Relaxed structures from a DFT study of an O vacancy in amorphous In-Ga oxide (In:Ga = 1:1)

They can include metastable forms and reference structures, such as a clean host or a free molecule. Learned potentials proposed many of the starting structures, and made any amorphous part.

A periodic cell (Ga36In36O107, charge +2), relaxed in r2SCAN:
179
Lattice="13.1634 0 0 0 13.1634 0 0 0 13.1634" pbc="T T T"
O 13.077 8.189 0.001
O 11.908 3.136 0.42
In 0.668 10.268 0.438
O 11.739 10.657 0.464
Ga 8.544 12.218 0.506
O 7.787 4.962 0.554
Ga 2.188 0.543 0.651
O 2.547 9.316 0.757
O 6.771 12.764 0.829
O 6.186 2.747 0.853
O 10.463 5.473 0.926
O 10.259 8.085 0.942
O 10.073 0.102 1.101
O 1.651 12.063 1.139
O 1.254 1.991 1.317
O 9.437 2.744 1.307
O 3.873 0.805 1.524
Ga 5.186 5.459 1.613
In 2.622 7.494 1.731
Ga 5.894 8.554 1.668
In 4.935 12.059 1.716
Ga 4.738 2.389 1.93
Ga 10.911 3.786 1.911
O 3.856 4.051 1.9
O 7.538 7.673 1.913
O 9.025 11.101 1.912
O 4.661 7.206 2.017
Ga 11.002 6.725 2.223
In 7.676 3.524 2.27
In 11.176 11.612 2.307
O 1.606 5.842 2.52
In 9.03 9.182 2.475
O 5.72 10.217 2.471
Ga 9.752 1.186 2.569
O 0.355 10.277 2.754
O 12.781 12.811 2.785
O 6.45 5.184 2.918
Ga 1.288 11.939 2.982
In 0.139 1.634 3.063
O 11.209 2.278 3.142
Ga 2.528 4.35 3.134
O 11.629 5.066 3.144
O 8.141 1.696 3.247
O 12.531 7.433 3.222
Ga 7.879 6.363 3.407
O 3.104 11.406 3.42
O 9.701 7.367 3.458
O 5.597 2.454 3.57
O 8.966 4.806 3.649
Ga 0.134 5.649 3.629
O 0.946 3.575 3.726
O 2.308 8.406 3.744
Ga 0.495 8.814 3.8
O 10.635 10.095 3.845
O 5.473 12.582 3.807
O 10.2 13.008 3.983
O 1.736 0.316 4.204
O 7.733 9.47 4.173
Ga 6.305 10.721 4.224
O 3.602 4.824 4.545
Ga 3.202 9.9 4.455
In 7.104 0.641 4.601
In 3.75 0.187 4.701
Ga 4.892 3.511 4.921
In 10.96 8.307 4.991
O 4.933 9.65 5.093
O 12.889 1.514 5.178
Ga 10.067 4.955 5.16
O 7.534 6.945 5.201
In 9.525 11.364 5.193
O 7.503 11.832 5.204
In 10.851 1.462 5.269
O 0.712 5.574 5.432
O 3.761 2.16 5.488
O 12.965 8.767 5.559
In 0.281 3.446 5.848
O 11.187 3.587 5.806
Ga 7.946 8.66 5.789
O 11.059 6.412 5.865
O 8.881 1.397 6.026
Ga 1.097 0.486 6.075
O 6.13 4.25 6.069
O 2.45 10.267 6.102
In 2.801 5.818 6.213
O 9.597 9.309 6.332
O 6.264 1.267 6.397
O 8.782 4.687 6.539
Ga 7.221 5.714 6.526
O 4.549 6.819 6.626
Ga 4.973 8.557 6.625
O 0.062 12.246 6.634
O 2.975 13.075 6.729
In 7.606 2.9 6.948
In 0.525 10.234 6.872
O 1.321 2.124 7.117
In 12.78 6.457 7.117
O 6.735 9.051 7.076
O 10.016 12.043 7.145
O 11.235 1.261 7.603
In 3.433 2.024 7.561
O 3.348 4.293 7.61
O 1.624 6.915 7.633
Ga 9.399 0.663 7.709
In 3.386 11.296 7.836
Ga 6.217 0.215 7.909
O 12.911 4.338 7.851
O 5.542 11.693 7.894
In 10.93 3.522 7.953
O 6.756 6.381 8.181
O 4.318 9.4 8.157
O 12.023 10.242 8.28
In 11.933 12.506 8.291
In 9.94 9.978 8.445
O 9.19 2.544 8.491
In 4.981 5.301 8.499
Ga 6.479 10.218 8.538
O 7.874 0.275 8.717
O 6.785 3.694 8.718
O 5.098 1.39 8.806
O 1.518 10.402 8.786
O 12.217 7.427 8.856
O 9.396 7.948 9.006
In 1.137 3.482 9.21
O 8.134 10.566 9.233
O 10.33 5.051 9.308
Ga 2.031 6.697 9.392
O 2.606 2.094 9.528
O 3.897 6.841 9.74
Ga 10.689 6.832 9.673
O 0.346 12.973 9.652
Ga 5.736 2.713 9.902
In 7.632 7.3 9.888
Ga 4.326 8.619 9.851
In 13.052 9.217 9.9
O 10.48 12.028 9.861
O 3.303 12.216 9.887
In 8.607 3.869 10.023
O 6.183 8.901 9.968
Ga 1.586 11.657 10.221
O 4.722 4.187 10.31
O 1.842 5.116 10.262
In 8.416 12.345 10.435
O 1.19 7.775 10.625
O 0.059 2.722 10.914
O 6.314 11.691 10.926
O 7.722 5.513 11.025
O 3.522 9.704 11.004
Ga 0.106 0.902 11.102
O 11.271 9.412 11.056
Ga 3.123 1.813 11.229
Ga 4.597 12.275 11.212
O 6.949 2.882 11.342
O 4.785 0.998 11.544
O 10.014 3.31 11.47
O 0.5 10.806 11.45
O 10.734 6.775 11.589
In 3.48 5.122 11.712
In 11.309 11.455 11.731
O 8.105 8.101 11.829
In 7.09 9.878 11.775
O 11.823 0.339 12.046
O 1.838 0.621 11.965
O 8.543 0.573 12.084
In 11.259 4.774 12.155
O 8.844 11.086 12.192
Ga 6.713 4.513 12.302
Ga 0.899 6.907 12.25
O 2.79 3.232 12.362
O 0.06 5.293 12.493
Ga 11.313 8.416 12.6
In 6.622 1.222 12.672
In 10.331 1.684 12.726
Ga 3.865 9.795 12.759
In 0.767 3.356 12.918
O 5.207 5.358 12.924
O 4.144 11.639 12.927
O 2.555 6.559 12.954
In 8.762 6.673 13.133
O 5.585 9.127 13.096

A periodic cell (Ga36In36O107, charge +2), relaxed in HSE06:
179
Lattice="13.1634 0 0 0 13.1634 0 0 0 13.1634" pbc="T T T"
In 8.755 6.713 0.015
O 13.073 8.175 0.003
O 11.899 3.143 0.408
In 0.666 10.263 0.449
O 7.797 4.976 0.493
O 11.761 10.704 0.464
Ga 8.548 12.221 0.486
Ga 2.179 0.54 0.664
O 2.538 9.292 0.743
O 6.788 12.791 0.814
O 6.205 2.726 0.88
O 10.455 5.489 0.936
O 10.265 8.091 0.941
O 10.049 0.126 1.095
O 1.665 12.055 1.155
O 1.222 1.977 1.31
O 9.452 2.761 1.304
O 3.875 0.807 1.51
Ga 5.192 5.448 1.61
In 2.637 7.489 1.735
Ga 5.898 8.561 1.678
In 4.981 12.092 1.68
Ga 4.753 2.378 1.944
Ga 10.931 3.791 1.911
O 3.874 4.042 1.929
O 7.55 7.69 1.924
O 9.049 11.095 1.876
O 4.672 7.199 2.009
In 7.71 3.551 2.229
Ga 11.011 6.729 2.239
In 11.168 11.634 2.292
In 9.042 9.202 2.493
O 5.694 10.234 2.458
Ga 9.743 1.204 2.568
O 1.638 5.849 2.558
O 0.341 10.279 2.733
O 12.772 12.818 2.786
O 6.491 5.185 2.878
Ga 1.265 11.939 2.987
In 0.138 1.632 3.078
O 11.213 2.287 3.137
O 11.673 5.073 3.106
Ga 2.536 4.342 3.153
O 12.546 7.434 3.223
O 8.147 1.744 3.262
Ga 7.893 6.374 3.414
O 9.722 7.401 3.465
O 3.034 11.418 3.519
O 5.572 2.415 3.596
Ga 0.15 5.666 3.641
O 0.962 3.556 3.735
O 9 4.843 3.654
O 2.296 8.425 3.731
Ga 0.487 8.83 3.785
O 5.432 12.589 3.788
O 10.616 10.128 3.855
O 10.202 13.036 3.969
O 1.706 0.348 4.217
O 7.705 9.477 4.155
Ga 6.286 10.738 4.204
Ga 3.178 9.89 4.496
In 7.045 0.681 4.56
O 3.589 4.77 4.585
In 3.705 0.141 4.714
Ga 4.883 3.466 4.957
In 10.962 8.337 5.006
O 4.923 9.673 5.093
O 7.508 11.874 5.112
In 10.833 1.497 5.249
O 12.858 1.522 5.194
Ga 10.056 4.979 5.199
O 7.529 6.957 5.192
In 9.52 11.413 5.18
O 0.714 5.551 5.445
O 3.799 2.094 5.534
O 12.95 8.835 5.53
In 0.281 3.438 5.846
O 11.183 3.608 5.832
Ga 7.93 8.678 5.769
O 11.084 6.432 5.859
O 8.909 1.422 6.031
O 6.15 4.24 6.037
Ga 1.078 0.49 6.084
In 2.815 5.796 6.237
O 2.453 10.213 6.161
O 9.579 9.313 6.319
O 6.324 1.274 6.407
O 8.758 4.721 6.538
Ga 7.187 5.725 6.511
O 4.53 6.849 6.594
Ga 4.966 8.577 6.622
O 0.057 12.249 6.66
O 2.95 13.042 6.738
In 7.625 2.919 6.939
In 0.518 10.246 6.882
O 1.334 2.123 7.097
In 12.775 6.404 7.139
O 6.728 9.07 7.061
O 10.017 12.054 7.129
In 3.425 2.007 7.578
O 3.404 4.284 7.609
O 1.612 6.856 7.644
Ga 9.399 0.669 7.702
O 11.232 1.257 7.655
Ga 6.236 0.229 7.916
O 12.923 4.302 7.87
In 3.389 11.293 7.852
O 5.547 11.712 7.891
In 10.955 3.478 7.977
O 6.728 6.397 8.164
O 4.348 9.422 8.169
O 12.01 10.23 8.281
In 11.918 12.498 8.303
In 9.934 9.963 8.418
O 9.183 2.561 8.482
In 4.988 5.307 8.528
Ga 6.477 10.23 8.532
O 7.892 0.27 8.726
O 6.784 3.703 8.701
O 5.106 1.4 8.806
O 12.21 7.414 8.843
O 1.498 10.38 8.798
O 9.404 7.944 9.018
In 1.139 3.479 9.245
O 8.145 10.571 9.193
O 10.34 5.038 9.283
Ga 2.039 6.692 9.402
O 2.61 2.099 9.536
Ga 10.691 6.813 9.666
O 3.898 6.857 9.712
O 0.332 12.948 9.668
Ga 5.744 2.734 9.884
In 7.637 7.304 9.867
Ga 4.348 8.62 9.85
In 13.042 9.198 9.896
O 10.488 12.008 9.874
O 3.296 12.184 9.899
In 8.62 3.873 10.008
O 6.203 8.897 9.958
Ga 1.575 11.636 10.22
O 4.739 4.204 10.332
O 1.873 5.105 10.263
In 8.424 12.32 10.429
O 1.163 7.748 10.623
O 0.068 2.699 10.915
O 7.691 5.506 10.945
O 6.306 11.653 10.897
O 3.536 9.671 11.019
Ga 0.108 0.884 11.11
O 11.292 9.404 11.073
Ga 3.124 1.788 11.236
Ga 4.606 12.258 11.211
O 6.941 2.893 11.334
O 10.017 3.32 11.466
O 0.5 10.794 11.459
O 4.786 0.976 11.553
O 10.739 6.762 11.579
In 3.469 5.089 11.739
In 11.356 11.448 11.719
O 8.077 8.072 11.829
In 7.082 9.858 11.776
O 11.809 0.343 12.036
O 1.835 0.612 11.976
O 8.538 0.571 12.064
Ga 6.711 4.554 12.245
In 11.239 4.781 12.186
O 8.799 11.077 12.182
Ga 0.894 6.892 12.258
O 2.77 3.211 12.36
O 0.054 5.271 12.468
Ga 11.318 8.381 12.589
In 6.632 1.245 12.658
In 10.321 1.686 12.71
Ga 3.87 9.785 12.769
In 0.75 3.339 12.912
O 5.199 5.336 12.927
O 4.167 11.622 12.929
O 2.541 6.529 12.968
O 5.592 9.124 13.106

A periodic cell (Ga36In36O107, charge +2), relaxed in r2SCAN:
179
Lattice="13.1634 0 0 0 13.1634 0 0 0 13.1634" pbc="T T T"
O 5.515 8.967 0.011
In 8.714 6.608 0.068
O 11.706 10.546 0.309
O 11.89 3.107 0.419
In 0.673 10.158 0.366
Ga 8.397 12.137 0.532
Ga 2.044 0.393 0.645
O 7.768 4.867 0.715
O 2.501 9.207 0.72
O 6.58 12.647 0.773
O 10.454 5.457 0.899
O 10.276 8.069 0.856
O 6.008 2.755 0.995
O 3.792 0.737 1.188
O 7.884 10.395 1.16
O 1.165 12.093 1.189
O 1.189 1.905 1.323
O 9.44 2.677 1.367
O 9.95 12.777 1.444
Ga 5.174 5.392 1.606
Ga 4.343 2.404 1.709
O 3.716 4.177 1.726
In 2.605 7.327 1.653
In 4.782 12.016 1.712
Ga 5.825 8.489 1.776
Ga 10.923 3.756 1.929
O 7.458 7.505 1.933
O 4.632 7.1 2.065
Ga 11.039 6.755 2.169
In 11.502 11.412 2.185
In 7.589 3.382 2.434
In 8.907 9.148 2.378
Ga 9.634 1.066 2.573
O 1.672 5.71 2.58
O 5.212 10.027 2.647
O 0.156 10.17 2.571
O 7.801 1.264 2.658
O 6.335 5.049 3.018
O 3.079 11.534 3.019
O 11.168 2.168 3.125
O 11.679 5.069 3.077
In 0.158 1.564 3.154
Ga 2.618 4.177 3.225
O 12.56 7.481 3.191
Ga 1.187 11.817 3.177
O 12.647 12.722 3.25
Ga 7.777 6.269 3.419
O 9.714 7.415 3.384
O 4.128 2.31 3.533
O 8.988 4.807 3.622
Ga 0.155 5.737 3.575
O 2.352 8.353 3.55
O 10.373 10.275 3.6
O 1.01 3.436 3.788
O 5.408 12.584 3.818
Ga 0.591 8.929 3.871
Ga 3.253 9.952 3.938
O 7.449 9.363 4.003
Ga 6.122 10.71 4.234
O 1.736 0.352 4.269
O 9.572 0.258 4.358
In 7.129 0.559 4.474
O 6.839 2.746 4.621
In 3.768 0.454 4.654
O 3.642 4.651 4.69
O 1.524 10.498 4.808
In 10.907 8.356 4.88
Ga 5.054 3.402 4.952
O 7.446 11.713 5.122
In 10.797 1.663 5.248
Ga 10.055 5.05 5.166
O 7.53 6.947 5.207
O 4.614 9.912 5.22
In 9.489 11.421 5.218
O 12.801 1.542 5.333
O 0.725 5.633 5.367
O 12.863 8.681 5.586
O 11.273 3.735 5.745
Ga 7.881 8.731 5.662
In 0.347 3.503 5.831
O 11.007 6.499 5.834
O 4.637 1.883 5.999
Ga 1.116 0.476 6.105
O 9.54 9.416 6.129
In 2.775 5.845 6.156
O 5.906 4.464 6.515
O 8.743 4.772 6.496
In 7.538 3.013 6.646
Ga 7.232 5.835 6.648
O 4.495 6.922 6.602
Ga 4.853 8.679 6.596
O 7.309 0.818 6.658
In 0.462 10.345 6.666
O 13.122 12.352 6.66
O 2.93 12.964 6.729
O 10.145 12.487 6.942
O 1.494 2.14 6.954
O 9.563 2.157 6.954
In 12.795 6.608 6.99
O 6.652 9.112 6.959
Ga 8.985 0.533 7.62
O 1.646 6.994 7.564
In 3.458 2.066 7.659
O 3.102 4.365 7.704
O 13.002 4.389 7.797
In 11.058 3.469 7.928
Ga 6.297 0.248 8.133
O 4.241 9.501 8.126
In 3.347 11.438 8.135
O 11.997 10.309 8.204
O 5.564 11.764 8.172
In 4.87 5.425 8.344
In 11.859 12.547 8.292
O 6.791 6.334 8.354
O 1.551 10.319 8.415
Ga 6.583 10.214 8.503
O 5.22 1.55 8.784
O 11.402 1.582 8.835
O 7.418 3.302 8.756
O 12.228 7.481 8.771
O 8.253 10.761 8.941
In 10.104 9.841 8.957
O 7.915 0.501 9.115
O 10.33 4.992 9.148
O 9.389 7.868 9.067
In 1.276 3.665 9.186
Ga 2.073 6.824 9.323
O 2.603 2.118 9.561
Ga 10.776 6.766 9.588
O 3.933 6.92 9.657
O 0.219 13.132 9.683
Ga 4.434 8.672 9.795
In 0.088 9.427 9.774
O 10.472 11.95 9.821
Ga 5.989 2.816 9.856
O 6.276 8.944 9.893
In 7.621 7.325 10.025
In 8.735 4.006 10.129
O 4.911 4.272 10.132
O 3.228 12.291 10.063
O 1.888 5.28 10.31
Ga 12.379 1.369 10.422
In 8.4 12.28 10.536
O 1.214 7.876 10.554
Ga 1.491 12.337 10.744
O 0.027 2.948 10.843
O 11.316 9.438 10.89
O 3.66 9.75 10.965
O 6.395 11.538 11.136
Ga 3.198 1.703 11.228
O 7.827 5.543 11.21
Ga 4.642 12.127 11.32
O 10.141 3.325 11.42
O 0.508 10.92 11.416
O 4.855 0.879 11.511
O 6.973 2.886 11.458
O 10.843 6.716 11.476
In 3.57 5.085 11.65
In 11.32 11.534 11.701
O 11.596 0.504 11.879
O 8.17 8.115 11.92
O 1.891 0.555 11.966
Ga 0.953 6.868 12.123
O 9.071 11.153 12.147
In 11.391 4.789 12.208
O 2.856 3.183 12.295
In 7.198 9.885 12.273
O 8.479 0.554 12.353
Ga 6.76 4.473 12.414
Ga 11.301 8.395 12.456
O 0.182 5.254 12.594
Ga 3.843 9.654 12.747
In 6.51 1.228 12.821
In 10.199 1.747 12.771
O 2.629 6.583 12.824
In 0.795 3.225 12.873
O 5.251 5.364 12.892
O 13.064 8.144 13.003
O 3.994 11.51 12.958

A periodic cell (Ga36In36O107, charge +2), relaxed in HSE06:
179
Lattice="13.1634 0 0 0 13.1634 0 0 0 13.1634" pbc="T T T"
O 5.525 8.96 0.009
In 8.696 6.641 0.102
O 11.729 10.595 0.321
O 11.876 3.128 0.411
In 0.668 10.156 0.365
Ga 8.39 12.159 0.537
Ga 2.042 0.401 0.639
O 7.772 4.879 0.673
O 2.485 9.176 0.676
O 10.277 8.072 0.843
O 6.585 12.679 0.808
O 10.442 5.476 0.911
O 6.019 2.721 1.031
O 7.917 10.4 1.148
O 3.779 0.738 1.211
O 1.201 12.079 1.172
O 1.152 1.894 1.3
O 9.45 2.683 1.375
O 9.937 12.787 1.455
Ga 5.173 5.38 1.604
In 2.616 7.331 1.658
In 4.777 12.022 1.721
Ga 4.37 2.379 1.764
O 3.735 4.15 1.759
Ga 5.833 8.493 1.774
Ga 10.934 3.758 1.933
O 7.472 7.511 1.94
O 4.641 7.097 2.05
Ga 11.044 6.765 2.174
In 11.498 11.429 2.189
In 7.605 3.395 2.413
In 8.909 9.167 2.392
Ga 9.654 1.068 2.59
O 1.694 5.718 2.602
O 5.276 10.06 2.605
O 0.157 10.181 2.568
O 7.838 1.309 2.721
O 6.365 5.052 2.987
O 3.078 11.491 3.013
O 11.182 2.176 3.124
O 11.703 5.073 3.054
Ga 1.198 11.819 3.142
In 0.173 1.562 3.157
Ga 2.626 4.184 3.242
O 12.571 7.476 3.184
O 12.668 12.733 3.209
Ga 7.783 6.273 3.424
O 9.73 7.441 3.381
O 2.333 8.36 3.541
O 4.134 2.286 3.575
O 8.998 4.822 3.63
Ga 0.166 5.743 3.579
O 10.369 10.296 3.587
O 1.027 3.422 3.79
O 5.384 12.598 3.835
Ga 0.573 8.937 3.865
O 7.447 9.358 3.997
Ga 3.203 9.956 3.992
O 1.74 0.335 4.248
Ga 6.122 10.711 4.206
O 9.626 0.251 4.364
In 7.101 0.571 4.478
In 3.756 0.441 4.7
O 6.822 2.747 4.655
O 3.647 4.636 4.712
O 1.508 10.486 4.825
In 10.898 8.351 4.895
Ga 5.046 3.374 4.985
O 7.459 11.73 5.057
In 10.814 1.673 5.24
Ga 10.057 5.043 5.18
O 7.53 6.944 5.209
O 4.622 9.886 5.184
In 9.489 11.427 5.206
O 12.809 1.534 5.334
O 0.731 5.606 5.372
O 12.839 8.702 5.573
Ga 7.872 8.732 5.652
In 0.372 3.475 5.831
O 11.281 3.729 5.757
O 11.022 6.49 5.825
O 4.622 1.865 6.038
Ga 1.13 0.44 6.092
O 9.527 9.416 6.091
In 2.784 5.845 6.16
O 5.909 4.456 6.542
O 8.735 4.766 6.489
Ga 7.227 5.825 6.643
O 4.488 6.938 6.598
Ga 4.854 8.692 6.59
O 7.297 0.818 6.66
In 7.548 3.011 6.651
In 0.445 10.343 6.674
O 13.112 12.346 6.676
O 2.911 12.863 6.664
O 1.555 2.108 6.888
O 9.57 2.139 6.941
O 6.647 9.146 6.939
In 12.799 6.58 6.984
O 10.121 12.451 6.959
Ga 8.972 0.52 7.601
O 1.637 6.967 7.556
In 3.471 2.192 7.679
O 3.132 4.393 7.708
O 13.024 4.329 7.802
In 11.074 3.436 7.923
Ga 6.279 0.271 8.144
O 4.222 9.519 8.104
In 3.334 11.439 8.13
O 11.99 10.296 8.23
O 5.569 11.777 8.193
O 6.8 6.351 8.341
In 11.843 12.529 8.297
In 4.877 5.474 8.351
O 1.539 10.309 8.409
Ga 6.598 10.231 8.493
O 5.218 1.587 8.795
O 11.403 1.568 8.835
O 7.449 3.291 8.761
O 12.234 7.443 8.753
In 10.114 9.842 9.013
O 8.264 10.743 8.97
O 7.914 0.478 9.102
O 10.342 4.972 9.113
O 9.404 7.872 9.089
In 1.236 3.667 9.255
Ga 2.067 6.831 9.315
O 2.59 2.141 9.557
Ga 10.783 6.745 9.566
O 3.918 6.959 9.628
O 0.192 13.106 9.702
Ga 6.001 2.858 9.847
Ga 4.433 8.701 9.773
O 6.273 8.94 9.846
In 0.098 9.442 9.789
O 10.473 11.945 9.841
In 7.624 7.347 10.015
In 8.751 4.036 10.112
O 4.917 4.308 10.123
O 3.219 12.281 10.056
O 1.909 5.286 10.3
Ga 12.354 1.341 10.429
O 1.198 7.868 10.547
In 8.389 12.28 10.536
Ga 1.486 12.326 10.745
O 0.014 2.91 10.856
O 11.32 9.442 10.907
O 3.706 9.775 10.972
Ga 3.189 1.691 11.219
O 7.807 5.552 11.16
O 6.401 11.529 11.164
Ga 4.634 12.1 11.319
O 10.119 3.359 11.431
O 0.521 10.905 11.417
O 4.834 0.854 11.52
O 6.936 2.895 11.465
O 10.847 6.705 11.454
In 3.557 5.066 11.661
In 11.296 11.541 11.723
O 11.547 0.514 11.884
O 8.141 8.109 11.926
O 1.896 0.54 11.96
Ga 0.951 6.867 12.124
O 9.066 11.181 12.15
In 11.366 4.807 12.24
O 2.82 3.179 12.268
In 7.209 9.893 12.3
O 8.456 0.575 12.354
Ga 6.762 4.506 12.375
Ga 11.299 8.357 12.436
O 0.169 5.243 12.544
In 6.484 1.229 12.813
In 10.164 1.773 12.761
O 2.61 6.549 12.84
Ga 3.855 9.655 12.754
In 0.772 3.223 12.87
O 5.235 5.334 12.894
O 13.055 8.14 12.996
O 4.016 11.502 12.972

A periodic cell (Ga36In36O107, charge +2), relaxed in r2SCAN:
179
Lattice="13.1634 0 0 0 13.1634 0 0 0 13.1634" pbc="T T T"
O 13.146 8.112 0.061
O 11.853 3.068 0.343
O 11.746 10.587 0.441
In 0.703 10.221 0.461
Ga 8.549 12.16 0.459
Ga 2.22 0.453 0.624
O 7.795 4.962 0.554
O 2.582 9.266 0.756
O 6.211 2.699 0.863
O 10.54 5.438 0.925
O 6.822 12.789 0.883
O 10.071 0.062 1.04
O 10.277 8.061 0.966
O 1.205 1.871 1.232
O 1.693 11.989 1.186
O 9.384 2.706 1.284
O 3.89 0.757 1.519
Ga 5.151 5.405 1.594
In 2.611 7.425 1.695
Ga 5.887 8.51 1.682
In 4.989 12.044 1.679
Ga 10.901 3.759 1.843
Ga 4.756 2.329 1.926
O 3.85 3.965 1.892
O 7.54 7.65 1.94
O 9.047 11.047 1.864
O 4.652 7.157 2.005
Ga 11.011 6.722 2.223
In 7.655 3.51 2.289
In 11.162 11.564 2.298
Ga 9.72 1.147 2.488
O 1.623 5.766 2.513
In 9.04 9.152 2.501
O 5.702 10.191 2.451
O 0.326 10.224 2.757
O 12.764 12.765 2.77
O 6.4 5.15 2.911
In 0.163 1.579 3.05
O 11.234 2.242 3.026
Ga 1.251 11.894 3.01
Ga 2.529 4.272 3.131
O 11.574 5.02 3.227
O 12.575 7.359 3.153
O 8.295 1.805 3.448
Ga 7.81 6.355 3.383
O 5.677 2.4 3.546
O 9.752 7.356 3.5
O 3.02 11.38 3.55
O 8.93 4.834 3.555
Ga 0.143 5.604 3.608
O 0.932 3.506 3.712
O 2.311 8.35 3.71
Ga 0.499 8.74 3.767
O 5.428 12.538 3.782
O 10.626 10.106 3.88
O 10.175 12.986 3.883
O 1.69 0.351 4.201
O 7.721 9.448 4.153
Ga 6.307 10.697 4.198
In 7.015 0.642 4.504
O 3.625 4.706 4.54
Ga 3.209 9.814 4.468
In 3.683 0.044 4.743
Ga 4.949 3.433 4.931
Ga 10.189 5.025 4.913
In 10.939 8.341 5.049
O 4.961 9.589 5.04
In 10.757 1.547 5.051
O 7.513 11.853 5.118
O 12.781 1.467 5.235
O 7.539 6.941 5.176
In 9.543 11.433 5.229
O 0.76 5.553 5.394
O 3.884 2.028 5.493
O 12.993 8.656 5.542
O 11.188 3.613 5.689
In 0.226 3.437 5.834
Ga 7.928 8.666 5.778
O 11.093 6.411 5.881
O 6.259 4.201 5.988
Ga 1.049 0.457 6.075
O 9.095 1.395 6.192
In 2.855 5.763 6.187
O 2.563 10.101 6.162
O 9.563 9.348 6.345
O 6.427 1.247 6.39
O 8.909 4.736 6.451
Ga 7.281 5.694 6.49
O 0.085 12.124 6.506
O 4.58 6.801 6.61
Ga 4.935 8.557 6.614
O 2.894 13.017 6.754
In 7.709 2.88 6.919
In 0.62 10.113 6.853
O 1.318 2.137 7.073
In 12.881 6.56 7.062
O 6.709 9.018 7.054
O 10.129 12.181 7.11
In 3.444 1.974 7.545
O 3.454 4.235 7.542
O 1.717 6.908 7.605
In 10.712 4.137 7.725
O 12.859 4.412 7.766
Ga 6.319 0.209 7.912
Ga 9.588 0.774 7.909
O 5.524 11.734 7.904
In 3.312 11.283 7.985
O 6.826 6.315 8.16
O 4.402 9.42 8.2
O 12.039 10.088 8.182
In 12.011 12.239 8.202
O 9.347 2.729 8.406
In 5.024 5.271 8.498
In 9.941 9.968 8.489
Ga 6.409 10.195 8.5
O 11.337 1.072 8.583
O 6.828 3.635 8.695
O 7.962 0.395 8.792
O 5.13 1.364 8.762
O 1.5 10.374 8.75
O 12.339 7.411 8.881
O 9.448 7.993 9.045
In 1.087 3.46 9.11
O 8.079 10.619 9.083
O 10.264 5.238 9.407
Ga 2.056 6.678 9.383
O 2.575 2.068 9.474
O 0.28 12.994 9.609
O 3.932 6.798 9.711
Ga 10.799 6.989 9.765
O 10.464 11.725 9.818
Ga 5.76 2.666 9.887
In 7.693 7.259 9.865
Ga 4.389 8.556 9.868
In 0.077 9.297 9.909
In 8.6 3.863 10.016
O 6.246 8.837 9.962
O 3.269 12.223 9.951
Ga 12.274 1.142 10.23
O 1.868 5.056 10.172
O 4.742 4.14 10.291
In 8.424 12.263 10.405
O 13.019 2.75 10.7
O 1.256 7.739 10.658
Ga 1.549 12.182 10.658
O 6.327 11.628 10.931
O 7.706 5.497 11.024
O 3.627 9.682 11
Ga 3.124 1.707 11.149
O 11.435 9.332 11.061
Ga 4.625 12.228 11.207
O 6.97 2.87 11.338
O 9.987 3.313 11.45
O 4.839 0.972 11.484
O 0.535 10.888 11.521
O 11.556 0.379 11.736
In 3.442 5.003 11.691
O 10.787 6.789 11.662
In 11.37 11.41 11.698
O 8.162 8.066 11.815
In 7.086 9.806 11.774
O 2.01 0.421 11.94
O 8.498 0.508 12.049
In 11.294 4.75 12.069
Ga 0.906 6.818 12.243
O 8.829 11.017 12.167
O 2.706 3.112 12.272
Ga 6.72 4.498 12.3
O 0.106 5.167 12.412
In 6.619 1.197 12.647
In 10.224 1.672 12.695
In 0.666 3.105 12.739
Ga 11.393 8.435 12.666
Ga 3.897 9.747 12.761
O 5.171 5.259 12.915
O 2.568 6.467 12.939
O 4.187 11.594 12.932
In 8.82 6.635 13.1
O 5.607 9.058 13.104
